Relaxed structures from a DFT study of Cr on Rh's site at the 1/2⟨110⟩ 60° dislocation in Rh (Fm-3m)

They can include metastable forms and reference structures, such as a clean host or a free molecule. Learned potentials proposed many of the starting structures, and made any amorphous part.

The defect in the dipole's cell (CrRh629), relaxed in PBEsol with the first 420 atoms held:
630
Lattice="40.6923 0 -0.6684 1.2043 26.2167 0.6924 0 0 8.0214" pbc="T T T"
Rh 19.523 1.009 -0.283
Rh 39.639 9.877 -0.299
Rh 29.058 0.848 -0.168
Rh 24.29 0.858 -0.246
Rh 25.884 3.016 -0.175
Rh 21.156 3.115 -0.21
Rh 22.783 5.244 -0.15
Rh 38.204 7.618 -0.202
Rh 35.098 9.699 -0.171
Rh 36.579 11.949 -0.233
Rh 33.828 0.95 -0.06
Rh 30.61 3.037 -0.112
Rh 35.337 3.162 -0.056
Rh 27.461 5.187 -0.125
Rh 32.133 5.243 -0.098
Rh 36.815 5.379 -0.078
Rh 33.62 7.463 -0.122
Rh 38.6 1.124 0.007
Rh 40.088 3.338 0.003
Rh 2.021 7.829 0.24
Rh 33.509 24.956 0.602
Rh 0.868 5.543 0.703
Rh 35.343 20.712 0.672
Rh 36.815 22.917 0.705
Rh 38.303 25.131 0.701
Rh 2.701 1.299 0.774
Rh 40.088 20.876 0.786
Rh 41.566 23.092 0.764
Rh 7.524 1.367 0.937
Rh 4.237 3.482 0.891
Rh 40.325 14.306 0.942
Rh 38.699 18.637 0.91
Rh 17.13 1.117 1.041
Rh 12.33 1.321 1.006
Rh 9.119 3.534 1.036
Rh 40.47 7.722 1.049
Rh 38.845 12.043 1.031
Rh 37.264 16.377 1.008
Rh 26.672 0.838 1.121
Rh 21.91 0.917 1.071
Rh 23.523 3.05 1.142
Rh 18.78 3.206 1.115
Rh 13.991 3.427 1.091
Rh 5.761 5.64 1.101
Rh 37.373 9.78 1.11
Rh 35.793 14.118 1.095
Rh 31.446 0.884 1.229
Rh 28.246 3.013 1.191
Rh 25.124 5.201 1.198
Rh 29.797 5.202 1.227
Rh 20.435 5.313 1.179
Rh 34.471 5.305 1.249
Rh 15.682 5.508 1.171
Rh 10.679 5.668 1.161
Rh 31.317 7.41 1.23
Rh 35.918 7.533 1.186
Rh 13.092 7.872 1.235
Rh 32.817 9.634 1.207
Rh 34.31 11.87 1.167
Rh 36.211 1.033 1.312
Rh 32.972 3.09 1.255
Rh 37.709 3.246 1.306
Rh 39.172 5.462 1.281
Rh 8.712 7.89 1.279
Rh 14.644 9.988 1.295
Rh 10.167 10.113 1.344
Rh 4.257 7.856 1.431
Rh 5.706 10.07 1.444
Rh 7.198 12.293 1.428
Rh 11.697 12.292 1.371
Rh 13.247 14.443 1.402
Rh 8.709 14.504 1.432
Rh 2.382 25.305 1.436
Rh 2.685 12.212 1.54
Rh 4.172 14.444 1.496
Rh 1.112 16.556 1.548
Rh 5.676 16.668 1.478
Rh 10.244 16.691 1.451
Rh 2.59 18.792 1.498
Rh 7.199 18.879 1.478
Rh 11.812 18.861 1.483
Rh 4.077 21.012 1.474
Rh 13.427 21.012 1.526
Rh 8.749 21.069 1.501
Rh 5.6 23.218 1.488
Rh 7.151 25.407 1.544
Rh 1.209 9.975 1.613
Rh 15.054 23.141 1.586
Rh 10.326 23.24 1.551
Rh 11.919 25.398 1.622
Rh 16.687 25.248 1.658
Rh 31.1 24.913 1.846
Rh 34.413 22.821 1.972
Rh 35.906 25.035 1.999
Rh 0.304 1.219 2.051
Rh 1.797 3.434 2.077
Rh 37.731 20.793 2.1
Rh 39.194 23.009 2.075
Rh 40.692 25.222 2.07
Rh 5.11 1.342 2.204
Rh 40.986 18.722 2.196
Rh 9.931 1.367 2.315
Rh 6.673 3.512 2.323
Rh 3.327 5.594 2.303
Rh 41.111 12.137 2.288
Rh 39.531 16.474 2.272
Rh 36.434 18.532 2.334
Rh 24.29 0.858 2.428
Rh 19.523 1.009 2.391
Rh 14.732 1.227 2.363
Rh 16.392 3.313 2.441
Rh 11.568 3.517 2.406
Rh 39.639 9.877 2.374
Rh 36.579 11.949 2.441
Rh 38.059 14.212 2.351
Rh 35.003 16.28 2.438
Rh 29.058 0.848 2.506
Rh 25.884 3.016 2.499
Rh 21.156 3.115 2.464
Rh 22.783 5.244 2.524
Rh 27.461 5.187 2.549
Rh 18.073 5.403 2.511
Rh 13.223 5.612 2.504
Rh 8.193 5.663 2.482
Rh 38.204 7.618 2.472
Rh 35.098 9.699 2.502
Rh 33.828 0.95 2.613
Rh 30.61 3.037 2.562
Rh 35.337 3.162 2.617
Rh 32.133 5.243 2.576
Rh 36.815 5.379 2.596
Rh 33.62 7.463 2.552
Rh 15.296 7.746 2.563
Rh 10.905 7.923 2.589
Rh 38.6 1.124 2.681
Rh 40.088 3.338 2.677
Rh 6.492 7.859 2.666
Rh 7.936 10.096 2.723
Rh 12.404 10.082 2.652
Rh 9.446 12.31 2.731
Rh 4.946 12.263 2.812
Rh 6.442 14.485 2.795
Rh 10.978 14.492 2.751
Rh 3.393 16.621 2.843
Rh 7.96 16.694 2.798
Rh 12.528 16.655 2.783
Rh 4.893 18.845 2.82
Rh 9.506 18.885 2.816
Rh 1.739 20.95 2.801
Rh 6.413 21.054 2.822
Rh 3.238 23.165 2.794
Rh 4.764 25.371 2.82
Rh 2.021 7.829 2.913
Rh 3.464 10.04 2.855
Rh 1.901 14.385 2.884
Rh 11.086 21.055 2.852
Rh 7.963 23.243 2.859
Rh 12.687 23.206 2.908
Rh 9.538 25.418 2.928
Rh 14.3 25.339 2.979
Rh 35.343 20.712 3.346
Rh 33.509 24.956 3.276
Rh 2.701 1.299 3.447
Rh 0.868 5.543 3.376
Rh 36.815 22.917 3.379
Rh 41.566 23.092 3.438
Rh 38.303 25.131 3.375
Rh 40.088 20.876 3.459
Rh 7.524 1.367 3.611
Rh 4.237 3.482 3.565
Rh 40.325 14.306 3.616
Rh 38.699 18.637 3.584
Rh 21.91 0.917 3.744
Rh 17.13 1.117 3.714
Rh 12.33 1.321 3.679
Rh 9.119 3.534 3.71
Rh 40.47 7.722 3.722
Rh 38.845 12.043 3.705
Rh 37.264 16.377 3.682
Rh 26.672 0.838 3.795
Rh 23.523 3.05 3.816
Rh 18.78 3.206 3.788
Rh 13.991 3.427 3.765
Rh 15.682 5.508 3.845
Rh 5.761 5.64 3.775
Rh 10.679 5.668 3.835
Rh 37.373 9.78 3.784
Rh 34.31 11.87 3.84
Rh 35.793 14.118 3.769
Rh 31.446 0.884 3.903
Rh 28.247 3.013 3.864
Rh 32.972 3.09 3.929
Rh 25.124 5.201 3.871
Rh 29.797 5.202 3.901
Rh 20.435 5.313 3.852
Rh 34.471 5.305 3.923
Rh 31.317 7.41 3.904
Rh 35.918 7.533 3.86
Rh 13.092 7.872 3.909
Rh 32.817 9.634 3.881
Rh 36.211 1.033 3.985
Rh 37.709 3.246 3.98
Rh 39.172 5.462 3.955
Rh 8.712 7.89 3.953
Rh 14.644 9.988 3.969
Rh 10.167 10.113 4.018
Rh 11.697 12.292 4.044
Rh 4.257 7.856 4.105
Rh 5.706 10.07 4.117
Rh 7.198 12.293 4.102
Rh 13.247 14.443 4.076
Rh 8.709 14.504 4.106
Rh 10.244 16.691 4.125
Rh 4.077 21.012 4.148
Rh 2.382 25.305 4.11
Rh 2.685 12.212 4.213
Rh 4.172 14.444 4.17
Rh 1.112 16.556 4.222
Rh 5.676 16.668 4.152
Rh 2.59 18.792 4.172
Rh 7.199 18.879 4.152
Rh 11.812 18.861 4.156
Rh 13.427 21.012 4.2
Rh 8.749 21.069 4.175
Rh 5.6 23.218 4.161
Rh 10.326 23.24 4.225
Rh 7.151 25.407 4.217
Rh 1.209 9.975 4.286
Rh 15.054 23.141 4.26
Rh 16.687 25.248 4.332
Rh 11.919 25.398 4.295
Rh 31.1 24.913 4.519
Rh 34.413 22.821 4.646
Rh 0.304 1.219 4.725
Rh 39.194 23.009 4.749
Rh 35.906 25.035 4.672
Rh 40.692 25.222 4.744
Rh 1.797 3.434 4.751
Rh 37.731 20.793 4.774
Rh 5.11 1.342 4.877
Rh 39.531 16.474 4.946
Rh 40.986 18.722 4.87
Rh 14.732 1.227 5.036
Rh 9.931 1.367 4.989
Rh 6.672 3.512 4.996
Rh 3.327 5.594 4.977
Rh 39.639 9.877 5.048
Rh 41.111 12.137 4.962
Rh 38.059 14.212 5.025
Rh 36.434 18.532 5.008
Rh 24.29 0.858 5.102
Rh 19.523 1.009 5.065
Rh 21.156 3.115 5.138
Rh 16.392 3.313 5.115
Rh 11.568 3.517 5.079
Rh 38.204 7.618 5.146
Rh 36.579 11.949 5.114
Rh 35.003 16.28 5.112
Rh 29.058 0.848 5.18
Rh 25.884 3.016 5.173
Rh 30.61 3.037 5.236
Rh 22.783 5.244 5.198
Rh 27.461 5.187 5.223
Rh 32.133 5.243 5.25
Rh 18.073 5.403 5.184
Rh 13.223 5.612 5.177
Rh 8.193 5.663 5.156
Rh 33.62 7.463 5.226
Rh 15.296 7.746 5.237
Rh 35.098 9.699 5.176
Rh 33.828 0.95 5.287
Rh 35.337 3.162 5.291
Rh 40.088 3.338 5.35
Rh 36.815 5.379 5.27
Rh 6.492 7.859 5.34
Rh 10.905 7.923 5.263
Rh 12.404 10.082 5.325
Rh 38.6 1.124 5.354
Rh 7.936 10.096 5.397
Rh 9.446 12.31 5.404
Rh 10.978 14.492 5.425
Rh 3.464 10.04 5.529
Rh 4.946 12.263 5.486
Rh 6.442 14.485 5.469
Rh 3.393 16.621 5.517
Rh 7.96 16.694 5.472
Rh 12.528 16.655 5.456
Rh 4.893 18.845 5.494
Rh 9.506 18.885 5.49
Rh 1.739 20.95 5.475
Rh 6.413 21.054 5.496
Rh 11.086 21.055 5.526
Rh 3.238 23.165 5.468
Rh 7.963 23.243 5.533
Rh 4.764 25.371 5.494
Rh 2.021 7.829 5.587
Rh 1.901 14.385 5.557
Rh 12.687 23.206 5.582
Rh 9.538 25.418 5.602
Rh 14.3 25.339 5.653
Rh 33.509 24.956 5.95
Rh 0.868 5.543 6.05
Rh 35.343 20.712 6.02
Rh 38.303 25.131 6.049
Rh 2.701 1.299 6.121
Rh 40.088 20.876 6.133
Rh 36.815 22.917 6.052
Rh 41.566 23.092 6.112
Rh 4.237 3.482 6.239
Rh 7.524 1.367 6.284
Rh 40.325 14.306 6.29
Rh 38.699 18.637 6.258
Rh 21.91 0.917 6.418
Rh 17.13 1.117 6.388
Rh 12.33 1.321 6.353
Rh 13.991 3.427 6.438
Rh 9.119 3.534 6.383
Rh 5.761 5.64 6.449
Rh 40.47 7.722 6.396
Rh 38.845 12.043 6.378
Rh 35.793 14.118 6.442
Rh 37.264 16.377 6.356
Rh 26.672 0.838 6.469
Rh 23.523 3.05 6.489
Rh 28.247 3.013 6.538
Rh 18.78 3.206 6.462
Rh 25.124 5.201 6.545
Rh 20.435 5.313 6.526
Rh 15.682 5.508 6.518
Rh 10.679 5.668 6.509
Rh 35.918 7.533 6.533
Rh 37.373 9.78 6.457
Rh 34.31 11.87 6.514
Rh 31.446 0.884 6.576
Rh 32.972 3.09 6.603
Rh 29.797 5.202 6.575
Rh 34.471 5.305 6.596
Rh 39.172 5.462 6.629
Rh 31.317 7.41 6.577
Rh 8.712 7.89 6.627
Rh 13.092 7.872 6.583
Rh 32.817 9.634 6.554
Rh 14.644 9.988 6.643
Rh 36.211 1.033 6.659
Rh 37.709 3.246 6.654
Rh 10.167 10.113 6.691
Rh 11.697 12.292 6.718
Rh 4.257 7.856 6.778
Rh 5.706 10.071 6.791
Rh 7.198 12.293 6.775
Rh 4.172 14.444 6.843
Rh 13.247 14.443 6.75
Rh 8.709 14.504 6.78
Rh 5.676 16.668 6.826
Rh 10.244 16.691 6.799
Rh 2.59 18.792 6.846
Rh 7.199 18.879 6.826
Rh 11.812 18.861 6.83
Rh 4.077 21.012 6.821
Rh 8.749 21.069 6.848
Rh 5.6 23.218 6.835
Rh 2.382 25.305 6.784
Rh 2.685 12.212 6.887
Rh 1.112 16.556 6.895
Rh 13.427 21.012 6.874
Rh 15.054 23.141 6.934
Rh 10.326 23.24 6.898
Rh 7.151 25.407 6.891
Rh 1.209 9.975 6.96
Rh 16.687 25.248 7.006
Rh 11.919 25.398 6.969
Rh 31.1 24.913 7.193
Rh 34.413 22.821 7.319
Rh 35.906 25.035 7.346
Rh 0.304 1.219 7.398
Rh 1.797 3.434 7.424
Rh 37.731 20.793 7.447
Rh 39.194 23.009 7.422
Rh 40.692 25.222 7.417
Rh 40.986 18.722 7.544
Rh 5.11 1.342 7.551
Rh 41.111 12.137 7.635
Rh 39.531 16.474 7.62
Rh 14.732 1.227 7.71
Rh 9.931 1.367 7.662
Rh 6.672 3.512 7.67
Rh 3.327 5.594 7.651
Rh 38.059 14.212 7.698
Rh 36.434 18.532 7.681
Rh 16.392 3.313 7.788
Rh 11.568 3.517 7.753
Rh 8.193 5.663 7.829
Rh 35.003 16.28 7.785
Rh 18.073 5.403 7.858
Rh 13.223 5.612 7.851
Rh 15.296 7.746 7.911
Rh 10.905 7.924 7.936
Rh 6.492 7.859 8.014
Rh 12.404 10.082 7.999
Rh 7.936 10.096 8.07
Rh 9.446 12.31 8.078
Rh 6.442 14.485 8.143
Rh 10.978 14.492 8.1
Rh 7.96 16.694 8.146
Rh 12.528 16.655 8.131
Rh 1.739 20.95 8.149
Rh 3.238 23.165 8.142
Rh 3.464 10.04 8.202
Rh 4.946 12.263 8.16
Rh 1.901 14.385 8.232
Rh 3.393 16.621 8.191
Rh 4.893 18.845 8.168
Rh 9.506 18.885 8.164
Rh 6.413 21.054 8.171
Rh 11.086 21.055 8.2
Rh 7.963 23.243 8.207
Rh 4.764 25.371 8.168
Rh 12.687 23.206 8.256
Rh 14.3 25.339 8.327
Rh 9.538 25.418 8.276
Rh 33.525 14.043 -0.163
Rh 24.398 7.397 -0.107
Rh 29.011 7.378 -0.102
Rh 19.807 7.525 -0.113
Rh 25.966 9.567 -0.077
Rh 30.534 9.588 -0.102
Rh 21.408 9.668 -0.066
Rh 27.498 11.755 -0.055
Rh 32.038 11.812 -0.12
Rh 22.966 11.824 -0.028
Rh 24.504 14.003 -0.012
Rh 29.008 13.967 -0.048
Rh 26.015 16.138 0.013
Rh 23.119 18.349 0.119
Rh 27.495 18.362 0.096
Rh 25.533 20.578 0.209
Rh 30.448 20.615 0.274
Rh 27.091 22.719 0.338
Rh 22.223 22.823 0.285
Rh 23.881 24.933 0.369
Rh 28.686 24.888 0.438
Rh 31.972 22.773 0.484
Rh 34.189 18.426 1.137
Rh 22.097 7.448 1.226
Rh 26.704 7.374 1.234
Rh 17.536 7.624 1.224
Rh 31.264 13.992 1.238
Rh 32.743 16.216 1.198
Rh 23.683 9.603 1.266
Rh 28.251 9.563 1.251
Rh 19.14 9.758 1.275
Rh 25.233 11.763 1.301
Rh 29.768 11.772 1.254
Rh 20.702 11.898 1.319
Rh 16.198 12.117 1.341
Rh 26.756 13.951 1.324
Rh 28.273 16.162 1.332
Rh 22.262 14.034 1.363
Rh 17.766 14.253 1.383
Rh 23.809 16.168 1.356
Rh 19.325 16.388 1.433
Rh 14.808 16.589 1.444
Rh 29.717 18.398 1.384
Rh 25.297 18.332 1.462
Rh 20.92 18.504 1.486
Rh 16.406 18.732 1.489
Rh 18.14 20.852 1.539
Rh 22.997 20.644 1.552
Rh 28.015 20.589 1.567
Rh 24.646 22.74 1.643
Rh 19.821 22.94 1.609
Rh 32.882 20.661 1.745
Rh 29.536 22.743 1.726
Rh 26.28 24.888 1.734
Rh 21.481 25.025 1.688
Rh 33.525 14.042 2.511
Rh 24.397 7.396 2.567
Rh 29.012 7.377 2.572
Rh 19.806 7.525 2.561
Rh 25.966 9.566 2.598
Rh 30.534 9.588 2.572
Rh 21.407 9.667 2.608
Rh 16.887 9.868 2.619
Rh 22.966 11.817 2.648
Rh 27.501 11.754 2.618
Rh 32.038 11.811 2.554
Rh 29.009 13.963 2.624
Rh 30.502 16.185 2.607
Rh 31.953 18.401 2.62
Rh 18.447 12.002 2.667
Rh 13.949 12.223 2.691
Rh 24.51 13.972 2.685
Rh 20.015 14.143 2.71
Rh 15.511 14.359 2.73
Rh 26.032 16.144 2.711
Rh 21.577 16.265 2.751
Rh 17.076 16.498 2.775
Rh 23.117 18.37 2.809
Rh 27.494 18.359 2.769
Rh 18.679 18.632 2.826
Rh 14.115 18.809 2.823
Rh 25.53 20.588 2.887
Rh 30.448 20.615 2.947
Rh 20.535 20.744 2.879
Rh 15.777 20.943 2.871
Rh 17.431 23.05 2.935
Rh 27.091 22.721 3.013
Rh 22.226 22.822 2.96
Rh 23.881 24.933 3.044
Rh 19.081 25.139 3.009
Rh 28.686 24.889 3.112
Rh 31.972 22.773 3.157
Rh 34.189 18.426 3.811
Rh 22.097 7.447 3.9
Rh 26.703 7.374 3.906
Rh 17.535 7.624 3.897
Rh 23.683 9.602 3.941
Rh 28.25 9.563 3.926
Rh 19.14 9.758 3.949
Rh 29.768 11.772 3.93
Rh 31.263 13.992 3.913
Rh 32.743 16.215 3.869
Rh 25.234 11.761 3.969
Rh 20.702 11.899 3.996
Rh 16.198 12.117 4.015
Rh 22.263 14.036 4.033
Rh 26.757 13.952 3.996
Rh 28.274 16.162 3.998
Rh 17.766 14.253 4.058
Rh 23.803 16.178 4.116
Rh 19.325 16.387 4.101
Rh 14.809 16.588 4.115
Rh 25.298 18.334 4.131
Rh 29.716 18.398 4.058
Rh 20.922 18.503 4.158
Rh 16.406 18.732 4.163
Rh 22.993 20.639 4.217
Rh 28.013 20.591 4.24
Rh 18.14 20.852 4.213
Rh 24.645 22.739 4.319
Rh 19.821 22.94 4.282
Rh 32.882 20.661 4.418
Rh 29.536 22.743 4.4
Rh 26.28 24.888 4.409
Rh 21.481 25.025 4.36
Rh 24.398 7.396 5.241
Rh 29.011 7.378 5.245
Rh 19.807 7.525 5.234
Rh 30.534 9.588 5.245
Rh 32.038 11.812 5.228
Rh 33.525 14.043 5.185
Rh 25.966 9.567 5.273
Rh 21.408 9.668 5.281
Rh 16.886 9.868 5.293
Rh 22.967 11.823 5.324
Rh 27.498 11.755 5.292
Rh 18.446 12.002 5.34
Rh 29.009 13.966 5.297
Rh 30.502 16.186 5.282
Rh 31.952 18.4 5.294
Rh 13.949 12.223 5.365
Rh 24.504 13.998 5.376
Rh 20.016 14.14 5.386
Rh 15.511 14.359 5.404
Rh 26.009 16.147 5.411
Rh 17.074 16.498 5.45
Rh 27.495 18.366 5.444
Rh 21.596 16.262 5.451
Rh 23.12 18.342 5.508
Rh 18.68 18.628 5.498
Rh 14.115 18.808 5.497
Rh 15.776 20.943 5.545
Rh 25.527 20.578 5.563
Rh 30.447 20.615 5.622
Rh 20.534 20.743 5.552
Rh 22.223 22.823 5.635
Rh 17.432 23.05 5.609
Rh 27.09 22.719 5.687
Rh 23.881 24.933 5.718
Rh 19.082 25.138 5.683
Rh 31.972 22.773 5.831
Rh 28.686 24.888 5.786
Rh 32.745 16.215 6.544
Rh 34.189 18.426 6.485
Rh 22.097 7.449 6.574
Rh 26.704 7.372 6.581
Rh 17.537 7.627 6.571
Rh 23.683 9.608 6.615
Rh 28.25 9.563 6.599
Rh 19.141 9.759 6.623
Rh 25.231 11.772 6.646
Rh 29.767 11.773 6.603
Rh 31.263 13.993 6.586
Rh 20.698 11.891 6.667
Rh 16.198 12.117 6.689
Rh 26.764 13.945 6.668
Rh 22.276 14.066 6.71
Rh 17.767 14.254 6.731
Rh 28.269 16.161 6.675
Rh 29.715 18.396 6.731
Cr 23.815 16.193 6.75
Rh 19.33 16.386 6.778
Rh 14.806 16.589 6.79
Rh 25.301 18.296 6.805
Rh 20.915 18.511 6.834
Rh 16.407 18.731 6.836
Rh 22.998 20.63 6.894
Rh 28.015 20.591 6.914
Rh 18.14 20.851 6.886
Rh 24.643 22.732 6.992
Rh 19.821 22.94 6.956
Rh 21.48 25.027 7.035
Rh 32.883 20.661 7.092
Rh 29.537 22.743 7.074
Rh 26.28 24.887 7.082
Rh 16.886 9.868 7.967
Rh 18.446 12.002 8.015
Rh 13.949 12.223 8.038
Rh 30.502 16.186 7.954
Rh 31.952 18.4 7.967
Rh 20.015 14.139 8.056
Rh 15.511 14.359 8.077
Rh 21.6 16.258 8.073
Rh 17.074 16.498 8.121
Rh 18.679 18.628 8.174
Rh 14.115 18.808 8.171
Rh 20.534 20.743 8.226
Rh 15.776 20.943 8.219
Rh 17.432 23.05 8.283
Rh 19.082 25.138 8.357
